Relaxed crystal structures

RbNi2In9 (P6/mmm), relaxed in r2SCAN+rVV10:
{"group": "P6/mmm", "cell": {"a": 8.714, "c": 4.329}, "sites": [["Rb", "1a", 0, 0, 0], ["Ni", "2c", "1/3", "2/3", 0], ["In", "3f", 0.5, 0, 0], ["In", "6m", 0.2096, 0.4192, 0.5]]}
